Relaxed structures from a DFT study of Zn on Mg's site in MgO (Fm-3m)

They can include metastable forms and reference structures, such as a clean host or a free molecule. Learned potentials proposed many of the starting structures, and made any amorphous part.

A periodic cell (Mg79O80Zn, charge +1, net moment 1 μB), relaxed in HSE06:
160
Lattice="4.2019 8.4039 -8.4039 8.4039 8.4039 4.2019 8.4039 -8.4039 4.2019" pbc="T T T"
Mg 4.201 6.269 -6.31
O 6.295 6.307 -6.311
Mg 6.317 8.404 -6.291
O 8.414 2.091 -4.201
Mg 10.51 2.134 -4.202
O 2.1 4.202 -4.202
Mg 4.2 4.197 -4.201
O 6.302 4.201 -4.202
Mg 8.402 4.207 -4.203
O 10.502 4.213 -4.202
O 4.203 6.315 -4.214
Mg 6.301 6.3 -4.204
O 8.398 6.308 -4.207
Mg 10.501 6.309 -4.204
O 6.287 8.404 -4.214
Mg 8.403 8.404 -4.205
O 10.5 8.404 -4.207
O 8.398 10.501 -4.207
Mg 10.501 10.499 -4.204
O 10.502 12.595 -4.202
O 12.605 0.001 -2.163
Mg 6.302 0 -2.101
O 8.414 0 -2.115
Mg 10.489 0 -2.088
O 2.093 2.098 -2.094
Mg 4.2 2.105 -2.1
O 6.302 2.099 -2.101
Mg 8.405 2.105 -2.102
O 10.512 2.098 -2.108
Mg 12.605 2.136 -2.108
O 14.699 2.098 -2.109
O 4.201 4.204 -2.101
Mg 6.302 4.203 -2.101
O 8.404 4.204 -2.101
Mg 10.502 4.212 -2.099
O 12.605 4.213 -2.098
Mg 14.708 4.212 -2.099
O 6.302 6.306 -2.101
Mg 8.401 6.301 -2.107
O 10.499 6.308 -2.099
Mg 12.603 6.309 -2.098
O 14.708 6.308 -2.096
Mg 16.808 6.301 -2.099
Mg 6.302 8.404 -2.101
O 8.398 8.404 -2.11
Mg 10.505 8.404 -2.107
O 12.6 8.404 -2.097
Mg 14.7 8.404 -2.101
O 16.817 8.404 -2.085
Mg 8.401 10.508 -2.107
O 10.499 10.5 -2.099
Mg 12.603 10.499 -2.098
O 14.708 10.5 -2.096
Mg 16.808 10.508 -2.099
Mg 10.502 12.597 -2.099
O 12.605 12.595 -2.098
Mg 14.708 12.597 -2.099
Mg 6.308 -2.103 -0.002
O 8.408 -2.096 -0.006
Mg 10.506 -2.103 -0.001
Zn -0.001 0.001 0
O 2.043 0 0
Mg 4.246 0 -0.001
O 6.31 0 -0.005
Mg 8.406 0 0
O 10.521 0 -0.011
Mg 12.605 0 0.047
Mg 2.094 2.134 0
O 4.19 2.091 -0.001
Mg 6.308 2.104 -0.002
O 8.408 2.097 -0.006
Mg 10.506 2.104 -0.001
O 12.607 2.089 -0.012
Mg 14.705 2.105 -0.002
Mg 4.203 4.207 0.001
O 6.302 4.201 0
Mg 8.404 4.197 -0.001
O 10.504 4.202 0
Mg 12.604 4.207 0.001
O 14.706 4.204 0
Mg 16.806 4.198 -0.001
Mg 6.303 6.3 0.002
O 8.402 6.315 0.012
Mg 10.502 6.301 0.002
O 12.6 6.308 0.006
Mg 14.7 6.301 0.002
O 16.818 6.314 0.001
Mg 18.914 6.27 0
Mg 8.403 8.404 -0.047
O 10.487 8.404 0.011
Mg 12.603 8.404 0
O 14.698 8.404 0.005
Mg 16.762 8.404 0.001
O 18.965 8.404 0
Mg 10.502 10.508 0.002
O 12.6 10.501 0.006
Mg 14.7 10.508 0.002
O 4.201 -4.201 2.101
Mg 6.301 -4.192 2.099
O 8.404 -4.191 2.099
Mg 10.506 -4.192 2.1
Mg 4.2 -2.103 2.099
O 6.3 -2.096 2.096
Mg 8.406 -2.094 2.098
O 10.509 -2.095 2.099
Mg 12.607 -2.103 2.107
O 4.191 0 2.085
Mg 6.308 0 2.101
O 8.408 0 2.097
Mg 10.504 0 2.108
O 12.61 0 2.11
Mg 4.2 2.104 2.099
O 6.3 2.097 2.096
Mg 8.406 2.095 2.098
O 10.509 2.096 2.099
Mg 12.607 2.104 2.107
O 14.706 2.099 2.101
O 4.201 4.202 2.101
Mg 6.301 4.193 2.099
O 8.404 4.192 2.099
Mg 10.506 4.193 2.1
O 12.605 4.201 2.101
Mg 14.706 4.202 2.101
O 16.807 4.201 2.101
O 6.31 6.307 2.109
Mg 8.403 6.269 2.108
O 10.496 6.307 2.108
Mg 12.604 6.299 2.102
O 14.706 6.305 2.101
Mg 16.809 6.299 2.1
O 18.916 6.307 2.094
Mg 10.519 8.404 2.089
O 12.595 8.404 2.115
O 8.403 8.404 2.163
O 8.403 -6.263 4.202
Mg 8.403 -4.172 4.202
O 10.507 -4.191 4.202
O 8.403 -2.093 4.202
Mg 10.507 -2.095 4.204
O 12.611 -2.096 4.207
Mg 8.403 0 4.202
O 10.508 0 4.207
Mg 12.605 0 4.205
O 14.722 0 4.214
O 8.403 2.093 4.202
Mg 10.507 2.095 4.204
O 12.611 2.097 4.207
Mg 14.707 2.105 4.204
O 16.806 2.089 4.214
Mg 8.403 4.173 4.202
O 10.507 4.192 4.202
Mg 12.606 4.198 4.203
O 14.706 4.204 4.202
Mg 16.808 4.207 4.201
O 8.403 6.264 4.202
Mg 10.498 6.27 4.202
O 12.594 6.314 4.201
Mg 14.691 0 6.291
O 14.714 2.098 6.311
Mg 16.807 2.136 6.31

A periodic cell (Mg79O80Zn), relaxed in HSE06:
160
Lattice="4.2019 8.4039 -8.4039 8.4039 8.4039 4.2019 8.4039 -8.4039 4.2019" pbc="T T T"
Mg 4.201 6.304 -6.303
O 6.301 6.305 -6.304
Mg 6.302 8.404 -6.303
O 8.401 2.103 -4.202
Mg 10.505 2.101 -4.202
O 2.1 4.202 -4.202
Mg 4.201 4.202 -4.202
O 6.302 4.203 -4.202
Mg 8.403 4.203 -4.202
O 10.503 4.205 -4.202
O 4.201 6.302 -4.2
Mg 6.302 6.304 -4.202
O 8.402 6.304 -4.203
Mg 10.503 6.304 -4.202
O 6.303 8.404 -4.2
Mg 8.403 8.404 -4.202
O 10.504 8.404 -4.202
O 8.402 10.505 -4.203
Mg 10.503 10.505 -4.202
O 10.503 12.604 -4.202
Mg 6.302 0.001 -2.101
O 8.402 0.001 -2.1
Mg 10.505 0 -2.102
O 12.605 0 -2.076
O 2.099 2.1 -2.099
Mg 4.201 2.101 -2.1
O 6.302 2.102 -2.101
Mg 8.403 2.101 -2.102
O 10.506 2.1 -2.103
Mg 12.605 2.101 -2.101
O 14.705 2.1 -2.103
O 4.201 4.202 -2.1
Mg 6.302 4.202 -2.101
O 8.404 4.202 -2.101
Mg 10.505 4.203 -2.101
O 12.605 4.205 -2.1
Mg 14.706 4.203 -2.101
O 6.302 6.303 -2.101
Mg 8.403 6.302 -2.102
O 10.504 6.304 -2.101
Mg 12.605 6.304 -2.1
O 14.706 6.304 -2.101
Mg 6.302 8.404 -2.101
O 8.404 8.404 -2.103
Mg 10.505 8.404 -2.102
O 12.605 8.404 -2.101
Mg 14.705 8.404 -2.102
Mg 8.403 10.507 -2.102
O 10.504 10.505 -2.101
Mg 12.605 10.505 -2.1
O 14.706 10.505 -2.101
Mg 10.505 12.606 -2.101
O 12.605 12.604 -2.1
Mg 14.706 12.606 -2.101
Mg 6.303 -2.102 0
O 8.404 -2.1 -0.001
Mg 10.505 -2.1 0
Zn -0.001 0 0
O 2.126 0.001 0
Mg 4.212 0.001 0
O 6.304 0.001 0
Mg 8.404 0.001 0
O 10.503 0.001 0.002
Mg 12.605 0.001 0.01
Mg 2.1 2.101 0
O 4.203 2.103 0
Mg 6.303 2.103 0
O 8.404 2.101 -0.001
Mg 10.505 2.101 0
O 12.605 2.103 0.002
Mg 14.705 2.101 0
Mg 4.202 4.203 0
O 6.303 4.203 0
Mg 8.404 4.202 0
O 10.504 4.202 0
Mg 12.605 4.203 0
O 14.706 4.202 0
Mg 16.807 4.202 0
Mg 6.303 6.304 0
O 8.403 6.302 -0.002
Mg 10.504 6.304 0
O 12.605 6.304 0.001
Mg 14.705 6.302 0
O 16.805 6.302 0
Mg 18.909 6.304 0
Mg 8.404 8.404 -0.01
O 10.505 8.404 -0.002
Mg 12.605 8.404 0.001
O 14.705 8.404 0
Mg 16.797 8.404 0
O 18.883 8.404 0
Mg 10.504 10.505 0
O 12.605 10.505 0.001
Mg 14.705 10.507 0
O 4.201 -4.201 2.101
Mg 6.303 -4.201 2.101
O 8.403 -4.199 2.1
Mg 10.504 -4.201 2.101
Mg 4.201 -2.1 2.1
O 6.303 -2.1 2.101
Mg 8.404 -2.1 2.1
O 10.504 -2.1 2.101
Mg 12.605 -2.102 2.102
O 4.203 0.001 2.102
Mg 6.303 0.001 2.102
O 8.403 0.001 2.101
Mg 10.503 0.001 2.102
O 12.605 0.001 2.103
Mg 4.201 2.101 2.1
O 6.303 2.101 2.101
Mg 8.404 2.101 2.1
O 10.504 2.101 2.101
Mg 12.605 2.103 2.102
O 14.706 2.102 2.101
O 4.201 4.202 2.101
Mg 6.303 4.202 2.101
O 8.403 4.2 2.1
Mg 10.504 4.202 2.101
O 12.605 4.203 2.101
Mg 14.706 4.202 2.101
O 16.807 4.203 2.101
O 6.304 6.305 2.103
Mg 8.403 6.304 2.101
O 10.503 6.305 2.103
Mg 12.605 6.304 2.102
O 14.706 6.303 2.101
Mg 16.807 6.304 2.1
O 18.91 6.305 2.099
O 8.403 8.404 2.076
Mg 10.504 8.404 2.102
O 12.607 8.404 2.1
O 8.403 -6.277 4.202
Mg 8.403 -4.191 4.202
O 10.505 -4.199 4.202
O 8.403 -2.099 4.202
Mg 10.505 -2.1 4.202
O 12.606 -2.1 4.203
Mg 8.403 0.001 4.202
O 10.504 0.001 4.202
Mg 12.606 0.001 4.202
O 14.706 0.001 4.2
O 8.403 2.1 4.202
Mg 10.505 2.101 4.202
O 12.606 2.101 4.203
Mg 14.707 2.101 4.202
O 16.807 2.103 4.2
Mg 8.403 4.192 4.202
O 10.505 4.2 4.202
Mg 12.606 4.202 4.202
O 14.707 4.202 4.202
Mg 16.808 4.203 4.202
O 8.403 6.278 4.202
Mg 10.504 6.304 4.202
O 12.607 6.302 4.202
Mg 12.605 -2.1 6.303
O 12.603 0.001 6.302
Mg 14.707 0 6.303
Mg 12.605 2.101 6.303
O 14.708 2.1 6.304
Mg 16.807 2.101 6.303

A periodic cell (Mg79O80Zn, charge +1, net moment 1 μB), relaxed in DD-r2SCAN (33.3% exact exchange):
160
Lattice="4.1658 8.3316 -8.3316 8.3316 8.3316 4.1658 8.3316 -8.3316 4.1658" pbc="T T T"
Mg 4.165 6.212 -6.255
O 6.24 6.253 -6.256
Mg 6.262 8.332 -6.235
O 8.343 2.072 -4.164
Mg 10.421 2.118 -4.165
O 2.082 4.166 -4.165
Mg 4.164 4.161 -4.164
O 6.248 4.164 -4.166
Mg 8.33 4.171 -4.166
O 10.411 4.177 -4.166
Mg 6.247 6.245 -4.167
O 4.166 6.261 -4.178
O 8.325 6.253 -4.17
Mg 10.411 6.255 -4.167
O 6.232 8.332 -4.177
Mg 8.331 8.332 -4.168
O 10.41 8.332 -4.17
O 8.325 10.41 -4.17
Mg 10.411 10.408 -4.167
O 10.411 12.486 -4.166
O 12.497 0 -2.156
Mg 6.248 0 -2.082
O 8.343 0 -2.097
Mg 10.4 0 -2.069
O 2.074 2.079 -2.075
Mg 4.164 2.087 -2.081
O 6.248 2.081 -2.082
Mg 8.333 2.087 -2.083
O 10.422 2.079 -2.09
Mg 12.497 2.119 -2.089
O 14.572 2.079 -2.091
O 4.165 4.167 -2.082
Mg 6.248 4.166 -2.082
O 8.331 4.167 -2.082
Mg 10.412 4.176 -2.081
O 12.496 4.177 -2.08
Mg 14.581 4.176 -2.081
Mg 8.329 6.247 -2.088
Mg 16.664 6.246 -2.08
O 6.248 6.251 -2.082
O 10.409 6.254 -2.08
Mg 12.495 6.255 -2.08
O 14.582 6.254 -2.077
Mg 6.248 8.332 -2.082
O 8.326 8.332 -2.09
Mg 10.414 8.332 -2.088
O 12.492 8.332 -2.078
Mg 14.574 8.332 -2.082
O 16.674 8.332 -2.066
Mg 8.329 10.417 -2.088
O 10.409 10.409 -2.08
Mg 12.495 10.408 -2.08
O 14.582 10.409 -2.077
Mg 16.664 10.417 -2.08
Mg 10.412 12.487 -2.081
O 12.496 12.486 -2.08
Mg 14.581 12.487 -2.081
Mg 6.253 -2.085 -0.001
O 8.336 -2.078 -0.005
Mg 10.416 -2.085 -0.001
Zn -0.001 0 0
O 2.011 0 0
Mg 4.208 0 0
O 6.256 0 -0.004
Mg 8.334 0 0
O 10.431 0 -0.011
Mg 12.497 0 0.045
Mg 2.075 2.118 0
O 4.153 2.072 -0.001
Mg 6.253 2.085 -0.001
O 8.336 2.078 -0.005
Mg 10.416 2.085 -0.001
O 12.498 2.071 -0.012
Mg 14.579 2.087 -0.001
Mg 4.167 4.17 0.001
O 6.248 4.164 0.001
Mg 8.332 4.161 -0.001
O 10.414 4.166 0.001
Mg 12.496 4.171 0.002
O 14.58 4.167 0
Mg 16.661 4.161 0
Mg 6.249 6.245 0.002
Mg 10.412 6.246 0.002
Mg 14.574 6.247 0.002
Mg 18.752 6.213 0.001
O 8.33 6.261 0.013
O 12.492 6.253 0.006
O 16.675 6.26 0.002
Mg 8.331 8.332 -0.044
O 10.396 8.332 0.012
Mg 12.494 8.332 0.001
O 14.572 8.332 0.005
Mg 16.62 8.332 0.001
O 18.816 8.332 0.001
Mg 10.412 10.417 0.002
O 12.492 10.41 0.006
Mg 14.574 10.416 0.002
O 4.165 -4.166 2.083
Mg 6.246 -4.156 2.082
O 8.331 -4.154 2.081
Mg 10.416 -4.156 2.082
Mg 4.164 -2.085 2.081
O 6.246 -2.078 2.078
Mg 8.333 -2.076 2.081
O 10.419 -2.078 2.081
Mg 12.499 -2.085 2.089
O 4.154 0 2.067
Mg 6.253 0 2.083
O 8.336 0 2.079
Mg 10.414 0 2.089
O 12.502 0 2.091
Mg 4.164 2.085 2.081
O 6.246 2.078 2.078
Mg 8.333 2.076 2.081
O 10.419 2.078 2.081
Mg 12.499 2.085 2.089
O 14.58 2.08 2.083
O 4.165 4.166 2.083
Mg 6.246 4.156 2.082
O 8.331 4.154 2.081
Mg 10.416 4.156 2.082
O 12.496 4.164 2.083
Mg 14.58 4.166 2.083
O 16.663 4.164 2.083
Mg 8.331 6.212 2.09
Mg 12.495 6.245 2.084
Mg 16.664 6.245 2.082
O 6.256 6.253 2.092
O 10.406 6.253 2.091
O 14.58 6.251 2.083
O 18.754 6.253 2.076
Mg 10.428 8.332 2.07
O 12.485 8.332 2.099
O 8.331 8.332 2.157
O 8.331 -6.208 4.166
O 10.416 -4.154 4.167
Mg 8.331 -4.136 4.166
O 8.331 -2.075 4.166
Mg 10.417 -2.077 4.168
O 12.503 -2.078 4.171
Mg 8.331 0 4.166
O 10.418 0 4.171
Mg 12.497 0 4.169
O 14.596 0 4.178
O 8.331 2.075 4.166
Mg 10.417 2.076 4.168
O 12.503 2.078 4.171
Mg 14.581 2.087 4.168
O 16.661 2.071 4.179
Mg 8.331 4.136 4.166
O 10.416 4.154 4.167
Mg 12.498 4.161 4.167
O 14.58 4.167 4.167
Mg 16.663 4.171 4.165
O 8.331 6.208 4.166
Mg 10.407 6.213 4.166
O 12.484 6.26 4.165
Mg 14.565 0 6.236
O 14.588 2.079 6.257
Mg 16.662 2.119 6.256

A periodic cell (Mg79O80Zn), relaxed in DD-r2SCAN (33.3% exact exchange):
160
Lattice="4.1658 8.3316 -8.3316 8.3316 8.3316 4.1658 8.3316 -8.3316 4.1658" pbc="T T T"
Mg 4.165 6.249 -6.248
O 6.247 6.25 -6.25
Mg 6.248 8.332 -6.248
O 8.333 8.332 -6.247
O 8.329 2.084 -4.165
Mg 10.414 2.083 -4.165
O 2.082 4.166 -4.165
Mg 4.165 4.166 -4.165
O 6.248 4.166 -4.166
Mg 8.331 4.166 -4.166
O 10.413 4.168 -4.165
O 4.165 6.248 -4.163
Mg 6.247 6.249 -4.165
O 8.33 6.249 -4.166
Mg 10.413 6.249 -4.166
O 6.249 8.332 -4.164
Mg 8.331 8.332 -4.166
O 10.414 8.332 -4.165
O 8.33 10.414 -4.166
Mg 10.413 10.414 -4.166
O 10.413 12.496 -4.165
Mg 6.248 0 -2.082
O 8.329 0 -2.082
Mg 10.414 0 -2.083
O 12.497 0 -2.059
O 2.081 2.082 -2.081
Mg 4.165 2.083 -2.082
O 6.248 2.083 -2.082
Mg 8.331 2.083 -2.083
O 10.415 2.082 -2.084
Mg 12.497 2.083 -2.083
O 14.578 2.082 -2.084
O 4.165 4.165 -2.082
Mg 6.248 4.166 -2.082
O 8.331 4.165 -2.083
Mg 10.414 4.166 -2.083
O 12.497 4.168 -2.081
Mg 14.579 4.166 -2.083
O 6.248 6.248 -2.082
Mg 8.331 6.248 -2.083
O 10.414 6.249 -2.083
Mg 12.496 6.25 -2.081
O 14.579 6.249 -2.082
Mg 16.662 6.249 -2.082
Mg 6.248 8.332 -2.082
O 8.331 8.332 -2.084
Mg 10.415 8.332 -2.083
O 12.497 8.332 -2.082
Mg 14.579 8.332 -2.083
Mg 8.331 10.416 -2.083
O 10.414 10.414 -2.083
Mg 12.496 10.414 -2.081
O 14.579 10.414 -2.082
Mg 16.662 10.414 -2.082
Mg 10.414 12.497 -2.083
O 12.497 12.496 -2.081
Mg 14.579 12.497 -2.083
Mg 6.249 -2.084 0
O 8.331 -2.083 0
Mg 10.414 -2.083 0.001
Zn -0.001 0 0
O 2.105 0 0.001
Mg 4.174 0 0.001
O 6.249 0 0.001
Mg 8.331 0 0
O 10.413 0 0.002
Mg 12.496 0 0.009
Mg 2.082 2.083 0.001
O 4.167 2.084 0.001
Mg 6.249 2.084 0
O 8.332 2.083 0
Mg 10.414 2.083 0.001
O 12.497 2.084 0.002
Mg 14.579 2.083 0.001
Mg 4.166 4.166 0.001
O 6.248 4.166 0.001
Mg 8.331 4.166 0
O 10.414 4.166 0.001
Mg 12.496 4.166 0.001
O 14.579 4.165 0
Mg 16.662 4.166 0
Mg 6.249 6.249 0.001
O 8.331 6.248 -0.001
Mg 10.413 6.249 0
O 12.496 6.249 0.001
Mg 14.579 6.248 0.001
O 16.661 6.248 0
Mg 18.746 6.249 0
Mg 8.331 8.332 -0.008
O 10.415 8.332 -0.001
Mg 12.496 8.332 0.001
O 14.578 8.332 0
Mg 16.654 8.332 0
O 18.722 8.332 0
Mg 10.413 10.414 0
O 12.496 10.414 0.001
Mg 14.579 10.416 0.001
O 4.165 -4.166 2.083
Mg 6.248 -4.166 2.084
O 8.331 -4.164 2.082
Mg 10.413 -4.166 2.084
Mg 4.165 -2.083 2.083
O 6.248 -2.083 2.083
Mg 8.331 -2.082 2.082
O 10.414 -2.083 2.084
Mg 12.497 -2.084 2.084
Mg 6.249 0 2.084
O 8.331 0 2.083
Mg 10.413 0 2.084
O 12.496 0 2.085
Mg 4.165 2.083 2.083
O 6.248 2.083 2.083
Mg 8.331 2.082 2.082
O 10.414 2.083 2.084
Mg 12.497 2.084 2.084
O 14.58 2.083 2.083
O 4.165 4.166 2.083
Mg 6.249 4.166 2.084
O 8.331 4.164 2.082
Mg 10.413 4.166 2.084
O 12.496 4.166 2.084
Mg 14.58 4.166 2.083
O 16.663 4.166 2.083
Mg 8.331 6.249 2.084
Mg 12.497 6.249 2.084
O 14.58 6.249 2.083
Mg 16.663 6.249 2.083
O 6.249 6.25 2.085
O 10.412 6.25 2.085
O 18.747 6.25 2.082
O 8.331 8.332 2.06
Mg 10.414 8.332 2.084
O 12.498 8.332 2.083
O 8.331 -6.225 4.166
Mg 8.331 -4.157 4.166
O 10.415 -4.164 4.166
O 8.331 -2.081 4.166
Mg 10.415 -2.082 4.167
O 12.497 -2.083 4.167
Mg 8.331 0 4.166
O 10.414 0 4.166
Mg 12.497 0 4.167
O 14.579 0 4.165
O 8.331 2.081 4.166
Mg 10.415 2.082 4.167
O 12.497 2.083 4.167
Mg 14.58 2.083 4.166
O 16.663 2.084 4.165
Mg 8.331 4.157 4.166
O 10.415 4.164 4.166
Mg 12.497 4.166 4.167
O 14.58 4.165 4.167
Mg 16.663 4.166 4.166
O 8.331 6.226 4.166
Mg 10.414 6.249 4.166
O 12.499 6.248 4.167
O 12.495 0 6.248
Mg 14.58 0 6.249
Mg 16.663 2.083 6.249
O 14.581 2.082 6.251

A periodic cell (Mg79O80Zn, charge +1, net moment 1 μB), relaxed in r2SCAN:
160
Lattice="4.2038 8.4076 -8.4076 8.4076 8.4076 4.2038 8.4076 -8.4076 4.2038" pbc="T T T"
Zn 4.203 8.408 -8.406
O 8.406 4.204 -6.305
Mg 4.201 6.286 -6.311
O 6.299 6.309 -6.309
Mg 6.317 8.408 -6.306
O 8.409 2.099 -4.203
Mg 10.507 2.114 -4.203
O 12.61 2.123 -4.203
Mg 4.202 4.2 -4.202
O 6.303 4.205 -4.203
Mg 8.404 4.206 -4.204
O 10.508 4.208 -4.203
Mg 12.61 4.227 -4.203
O 4.202 6.315 -4.211
Mg 6.304 6.303 -4.206
O 8.403 6.308 -4.206
Mg 10.506 6.309 -4.205
O 12.61 6.312 -4.203
O 6.293 8.408 -4.211
Mg 8.406 8.408 -4.208
O 10.507 8.408 -4.206
Mg 12.61 8.408 -4.203
O 8.403 10.507 -4.206
Mg 10.506 10.506 -4.205
O 12.61 10.504 -4.203
O 10.508 12.607 -4.203
Mg 12.61 12.589 -4.203
O 12.61 14.692 -4.203
Mg 6.304 0 -2.101
O 8.408 0 -2.106
Mg 10.493 0 -2.102
O 12.608 0 -2.134
O 2.096 2.099 -2.096
Mg 4.204 2.104 -2.101
O 6.304 2.103 -2.101
Mg 8.404 2.104 -2.101
O 10.512 2.099 -2.106
Mg 12.609 2.122 -2.107
O 14.707 2.099 -2.106
O 4.202 4.207 -2.101
Mg 6.304 4.204 -2.101
O 8.407 4.207 -2.1
Mg 10.506 4.209 -2.101
O 12.609 4.209 -2.101
Mg 14.713 4.209 -2.1
O 16.814 4.204 -2.101
O 6.305 6.309 -2.101
Mg 8.405 6.304 -2.107
O 10.505 6.309 -2.099
Mg 12.609 6.31 -2.098
O 14.712 6.308 -2.099
Mg 16.813 6.304 -2.099
O 8.403 8.408 -2.107
Mg 10.508 8.408 -2.106
O 12.606 8.408 -2.097
Mg 14.709 8.408 -2.099
O 16.816 8.408 -2.095
Mg 8.405 10.511 -2.107
O 10.505 10.506 -2.099
Mg 12.608 10.506 -2.098
O 14.712 10.507 -2.099
Mg 16.813 10.511 -2.099
Mg 10.506 12.607 -2.101
O 12.609 12.606 -2.101
Mg 14.713 12.607 -2.1
O 10.508 -4.204 0.001
Mg 6.308 -2.103 0
O 8.409 -2.1 -0.002
Mg 10.507 -2.104 -0.001
O 2.101 0 0.002
Mg 4.226 0 0
O 6.308 0 0
Mg 8.406 0 -0.001
O 10.52 0 -0.008
Mg 12.61 0 0.031
Mg 2.103 2.114 0.001
O 4.2 2.099 0.001
Mg 6.308 2.103 0
O 8.41 2.1 -0.002
Mg 10.507 2.104 -0.001
O 12.61 2.092 -0.007
Mg 14.712 2.104 -0.002
Mg 4.204 4.206 0.002
O 6.306 4.205 0.002
Mg 8.407 4.2 0.001
O 10.508 4.204 0.001
Mg 12.609 4.207 0.001
O 14.711 4.203 0
Mg 16.812 4.201 0
Mg 6.305 6.303 0.005
O 8.406 6.316 0.009
Mg 10.509 6.304 0.003
O 12.607 6.308 0.004
Mg 14.708 6.305 0.002
O 16.816 6.308 0.001
Mg 18.914 6.293 0.001
Mg 8.407 8.408 -0.03
O 10.497 8.408 0.01
Mg 12.611 8.408 0.003
O 14.708 8.408 0.002
Mg 16.79 8.408 0.002
O 18.916 8.408 0
Mg 10.509 10.511 0.003
O 12.607 10.508 0.004
Mg 14.708 10.511 0.003
Mg 6.304 -4.199 2.102
O 8.407 -4.199 2.103
Mg 10.511 -4.199 2.103
Mg 4.204 -2.104 2.101
O 6.305 -2.1 2.101
Mg 8.408 -2.098 2.1
O 10.511 -2.098 2.101
Mg 12.611 -2.104 2.109
O 4.201 0 2.097
Mg 6.308 0 2.101
O 8.411 0 2.099
Mg 10.509 0 2.108
O 12.613 0 2.109
Mg 14.712 0 2.103
Mg 4.203 2.104 2.101
O 6.305 2.1 2.101
Mg 8.408 2.098 2.1
O 10.511 2.098 2.101
Mg 12.611 2.103 2.109
O 14.712 2.098 2.103
Mg 6.304 4.199 2.102
O 8.407 4.199 2.103
Mg 10.511 4.199 2.103
O 12.61 4.201 2.102
Mg 14.712 4.204 2.103
O 16.814 4.201 2.104
O 6.31 6.309 2.108
Mg 8.408 6.286 2.109
O 10.504 6.308 2.108
Mg 12.612 6.303 2.103
O 14.712 6.305 2.103
Mg 16.812 6.303 2.103
O 18.92 6.308 2.098
O 8.408 8.407 2.136
Mg 10.524 8.408 2.104
O 12.608 8.408 2.108
O 10.508 -4.199 4.205
Mg 10.511 -2.098 4.207
O 12.613 -2.099 4.208
O 10.509 0 4.208
Mg 12.61 0 4.21
O 14.723 0 4.213
Mg 10.511 2.098 4.207
O 12.613 2.099 4.208
Mg 14.712 2.104 4.208
O 16.814 2.092 4.213
O 10.508 4.199 4.205
Mg 12.612 4.201 4.206
O 14.713 4.203 4.205
Mg 16.815 4.207 4.205
Mg 10.51 6.293 4.205
O 12.608 6.308 4.205
Mg 14.699 0 6.308
O 14.718 2.099 6.312
Mg 16.815 2.122 6.313
